Relaxed structures: P63/mmc WS2(0001) on Amm2 BaTiO3(100)

9 cells of WS2(0001) on 5 of BaTiO3(100), with [1-100] along [010]; the film is strained by +3.3% and −0.3% in the plane and −0.2% along its normal. The learned potential PET-MAD placed the film on the substrate, for up to three pairs of terminations. DFT then relaxed up to 6 Å on each side of the interface, with the rest of the substrate held and the rest of the film rigid, and the same atoms of each slab alone.

The interface (25 Ba, 75 O, 72 S, 25 Ti and 36 W atoms), relaxed in r2SCAN+rVV10:
233
Lattice="-4.0028 4.0134 0 -12.0613 -8.0268 0 0 0 56" pbc="T T F"
O -11.905 -5.929 6.723
O -13.963 -3.867 6.725
O -9.95 -3.867 6.725
O -5.936 -3.867 6.725
O -11.894 -1.916 6.723
O -7.88 -1.916 6.723
O -3.867 -1.916 6.723
O -5.926 0.146 6.725
O -1.912 0.146 6.725
O -3.857 2.098 6.723
Ti -10.105 -6.077 6.844
Ti -10.095 -2.063 6.844
Ti -6.081 -2.063 6.844
Ti -6.071 1.95 6.844
Ti -2.057 1.95 6.844
Ba -12.053 -8.021 8.641
Ba -12.042 -4.007 8.641
Ba -8.029 -4.007 8.641
Ba -8.018 0.006 8.641
Ba -4.005 0.006 8.641
O -14 -5.959 8.723
O -9.987 -5.959 8.723
O -9.976 -1.945 8.723
O -5.963 -1.945 8.723
O -5.952 2.068 8.723
Ti -10.11 -6.079 10.726
O -11.954 -5.962 10.71
O -13.998 -3.913 10.71
O -9.984 -3.913 10.71
O -5.971 -3.913 10.71
Ti -10.099 -2.066 10.726
Ti -6.086 -2.066 10.726
O -11.943 -1.949 10.71
O -7.929 -1.949 10.71
O -3.916 -1.949 10.71
O -5.96 0.1 10.71
O -1.947 0.1 10.71
Ti -6.075 1.947 10.726
Ti -2.062 1.947 10.726
O -3.906 2.065 10.71
Ba -12.056 -8.021 12.691
O -14.008 -5.965 12.691
O -9.994 -5.965 12.691
Ba -12.045 -4.008 12.691
Ba -8.032 -4.008 12.691
O -9.984 -1.952 12.691
O -5.97 -1.952 12.691
Ba -8.021 0.005 12.691
Ba -4.008 0.005 12.691
O -5.96 2.062 12.691
Ti -10.091 -6.062 14.677
O -11.975 -5.971 14.677
O -14.009 -3.932 14.677
O -9.995 -3.932 14.677
O -5.982 -3.932 14.677
O -11.964 -1.958 14.677
Ti -10.08 -2.048 14.677
O -7.951 -1.958 14.677
Ti -6.067 -2.048 14.677
O -3.937 -1.958 14.677
O -5.971 0.081 14.677
O -1.958 0.081 14.677
Ti -6.056 1.965 14.677
Ti -2.043 1.965 14.677
O -3.927 2.055 14.677
Ba -12.056 -8.021 16.662
O -14.008 -5.965 16.662
O -9.994 -5.965 16.662
Ba -12.045 -4.008 16.662
Ba -8.032 -4.008 16.662
O -9.984 -1.952 16.662
O -5.97 -1.952 16.662
Ba -8.021 0.005 16.662
Ba -4.008 0.005 16.662
O -5.96 2.062 16.662
Ti -10.091 -6.062 18.648
O -11.975 -5.971 18.648
O -14.009 -3.932 18.648
O -9.995 -3.932 18.648
O -5.982 -3.932 18.648
O -11.964 -1.958 18.648
Ti -10.08 -2.048 18.648
O -7.951 -1.958 18.648
Ti -6.067 -2.048 18.648
O -3.937 -1.958 18.648
O -5.971 0.081 18.648
O -1.958 0.081 18.648
Ti -6.056 1.965 18.648
Ti -2.043 1.965 18.648
O -3.927 2.055 18.648
Ba -12.054 -8.019 20.615
O -14.009 -5.967 20.61
O -9.996 -5.967 20.61
Ba -12.044 -4.006 20.614
Ba -8.03 -4.005 20.615
O -9.986 -1.952 20.61
O -5.971 -1.954 20.61
Ba -8.019 0.008 20.614
Ba -4.007 0.008 20.615
O -5.962 2.061 20.61
O -11.99 -5.976 22.64
O -14.015 -3.946 22.641
O -10.002 -3.946 22.639
O -5.988 -3.947 22.644
O -11.98 -1.963 22.643
O -7.966 -1.964 22.638
O -3.953 -1.962 22.643
O -5.979 0.068 22.638
O -1.964 0.067 22.642
O -3.942 2.05 22.64
Ti -10.076 -6.047 22.668
Ti -10.068 -2.032 22.668
Ti -6.052 -2.034 22.669
Ti -6.043 1.982 22.668
Ti -2.029 1.981 22.669
Ba -12.059 -8.023 24.523
Ba -12.045 -4.012 24.522
Ba -8.042 -4.003 24.525
O -5.976 -1.947 24.549
Ba -8.018 -0.001 24.521
Ba -4.016 0.01 24.524
O -14.009 -5.964 24.55
O -9.997 -5.964 24.55
O -9.98 -1.956 24.551
O -5.957 2.058 24.551
S -12.518 -6.476 27.688
S -10.284 -4.256 27.686
S -13.412 -3.363 27.69
S -4.934 -2.91 27.692
S -8.045 -2.021 27.684
S -11.166 -1.136 27.692
S -2.691 -0.688 27.691
S -5.819 0.202 27.685
S -3.576 2.433 27.688
W -10.727 -6.043 29.236
W -13.848 -5.154 29.236
W -8.493 -3.813 29.234
W -11.613 -2.925 29.235
W -6.258 -1.585 29.236
W -9.375 -0.694 29.235
W -0.901 -0.246 29.235
W -4.024 0.644 29.234
W -7.141 1.536 29.235
S -12.52 -6.483 30.782
S -10.284 -4.252 30.781
S -13.405 -3.363 30.782
S -4.93 -2.916 30.782
S -8.05 -2.024 30.782
S -11.169 -1.132 30.781
S -2.694 -0.684 30.781
S -5.815 0.206 30.782
S -3.58 2.435 30.781
S -10.706 -6.065 33.893
S -13.825 -5.173 33.893
S -8.471 -3.836 33.893
S -11.59 -2.944 33.893
S -6.235 -1.606 33.893
S -9.354 -0.714 33.893
S -0.88 -0.268 33.893
S -4 0.624 33.893
S -7.119 1.516 33.893
W -12.498 -6.506 35.443
W -10.262 -4.276 35.443
W -13.381 -3.384 35.443
W -4.908 -2.938 35.443
W -8.027 -2.046 35.443
W -11.146 -1.154 35.443
W -2.672 -0.708 35.443
W -5.791 0.184 35.443
W -3.556 2.413 35.443
S -10.707 -6.064 36.993
S -13.827 -5.172 36.993
S -8.472 -3.834 36.993
S -11.591 -2.943 36.993
S -6.236 -1.605 36.993
S -9.355 -0.713 36.993
S -0.882 -0.267 36.993
S -4.001 0.625 36.993
S -7.12 1.517 36.993
S -12.496 -6.502 40.083
S -10.261 -4.272 40.083
S -13.38 -3.38 40.083
S -4.906 -2.934 40.083
S -8.025 -2.042 40.083
S -11.144 -1.151 40.083
S -2.67 -0.705 40.083
S -5.789 0.187 40.083
S -3.554 2.417 40.083
W -10.704 -6.062 41.632
W -13.823 -5.171 41.632
W -8.468 -3.833 41.632
W -11.587 -2.941 41.632
W -6.233 -1.603 41.632
W -9.352 -0.711 41.632
W -0.878 -0.265 41.632
W -3.997 0.627 41.632
W -7.116 1.518 41.632
S -12.494 -6.504 43.18
S -10.259 -4.274 43.18
S -13.378 -3.382 43.18
S -4.904 -2.936 43.18
S -8.023 -2.044 43.18
S -11.142 -1.153 43.18
S -2.668 -0.707 43.18
S -5.788 0.185 43.18
S -3.552 2.415 43.18
S -10.694 -6.064 46.24
S -13.813 -5.172 46.24
S -8.459 -3.834 46.24
S -11.578 -2.942 46.24
S -6.223 -1.605 46.24
S -9.342 -0.713 46.24
S -0.869 -0.267 46.24
S -3.988 0.625 46.24
S -7.107 1.517 46.24
W -12.487 -6.505 47.789
W -10.252 -4.276 47.789
W -13.371 -3.384 47.789
W -4.897 -2.938 47.789
W -8.016 -2.046 47.789
W -11.135 -1.154 47.789
W -2.662 -0.708 47.789
W -5.781 0.184 47.789
W -3.545 2.413 47.789
S -10.696 -6.063 49.339
S -13.815 -5.171 49.339
S -8.46 -3.833 49.339
S -11.579 -2.942 49.339
S -6.225 -1.604 49.339
S -9.344 -0.712 49.339
S -0.87 -0.266 49.339
S -3.989 0.626 49.339
S -7.108 1.518 49.339

The strained slab of P63/mmc WS2(0001) alone (72 S and 36 W atoms), relaxed in r2SCAN+rVV10:
108
Lattice="-4.0028 4.0134 0 -12.0613 -8.0268 0 0 0 35.84" pbc="T T F"
S -12.513 -6.488 7.12
S -10.278 -4.258 7.12
S -13.397 -3.366 7.12
S -4.923 -2.921 7.12
S -8.042 -2.029 7.12
S -11.161 -1.137 7.12
S -2.687 -0.691 7.12
S -5.806 0.201 7.12
S -3.571 2.43 7.12
W -10.724 -6.047 8.668
W -13.843 -5.155 8.669
W -8.488 -3.818 8.669
W -11.608 -2.926 8.669
W -6.253 -1.588 8.669
W -9.372 -0.696 8.669
W -0.898 -0.25 8.669
W -4.017 0.642 8.669
W -7.136 1.534 8.669
S -12.516 -6.486 10.217
S -10.281 -4.256 10.217
S -13.4 -3.364 10.217
S -4.926 -2.919 10.217
S -8.045 -2.026 10.216
S -11.164 -1.135 10.217
S -2.691 -0.688 10.217
S -5.809 0.203 10.217
S -3.574 2.433 10.217
S -10.722 -6.049 13.275
S -13.841 -5.157 13.275
S -8.486 -3.819 13.275
S -11.605 -2.927 13.275
S -6.251 -1.59 13.275
S -9.37 -0.698 13.275
S -0.896 -0.252 13.275
S -4.015 0.64 13.275
S -7.134 1.532 13.275
W -12.513 -6.489 14.824
W -10.278 -4.26 14.824
W -13.397 -3.368 14.824
W -4.923 -2.922 14.824
W -8.042 -2.03 14.824
W -11.161 -1.138 14.824
W -2.688 -0.692 14.824
W -5.807 0.2 14.824
W -3.571 2.429 14.824
S -10.723 -6.048 16.375
S -13.842 -5.156 16.375
S -8.487 -3.818 16.375
S -11.607 -2.926 16.375
S -6.252 -1.589 16.375
S -9.371 -0.697 16.375
S -0.897 -0.251 16.375
S -4.016 0.641 16.375
S -7.136 1.533 16.375
S -12.512 -6.486 19.465
S -10.276 -4.256 19.465
S -13.395 -3.364 19.465
S -4.921 -2.918 19.465
S -8.04 -2.026 19.465
S -11.16 -1.134 19.465
S -2.686 -0.688 19.465
S -5.805 0.203 19.465
S -3.57 2.433 19.465
W -10.719 -6.046 21.013
W -13.838 -5.154 21.013
W -8.484 -3.817 21.013
W -11.603 -2.925 21.013
W -6.248 -1.587 21.013
W -9.367 -0.695 21.013
W -0.894 -0.249 21.013
W -4.013 0.643 21.013
W -7.132 1.535 21.013
S -12.51 -6.487 22.562
S -10.274 -4.258 22.562
S -13.394 -3.366 22.562
S -4.92 -2.92 22.562
S -8.039 -2.028 22.562
S -11.158 -1.136 22.562
S -2.684 -0.69 22.562
S -5.803 0.201 22.562
S -3.568 2.431 22.562
S -10.71 -6.048 25.622
S -13.829 -5.156 25.622
S -8.474 -3.818 25.622
S -11.594 -2.926 25.622
S -6.239 -1.588 25.622
S -9.358 -0.697 25.622
S -0.884 -0.251 25.622
S -4.003 0.641 25.622
S -7.122 1.533 25.622
W -12.503 -6.489 27.171
W -10.267 -4.259 27.171
W -13.386 -3.367 27.171
W -4.913 -2.922 27.171
W -8.032 -2.03 27.171
W -11.151 -1.138 27.171
W -2.677 -0.692 27.171
W -5.796 0.2 27.171
W -3.561 2.43 27.171
S -10.711 -6.047 28.721
S -13.831 -5.155 28.721
S -8.476 -3.817 28.721
S -11.595 -2.925 28.721
S -6.24 -1.588 28.721
S -9.36 -0.696 28.721
S -0.886 -0.25 28.721
S -4.005 0.642 28.721
S -7.124 1.534 28.721
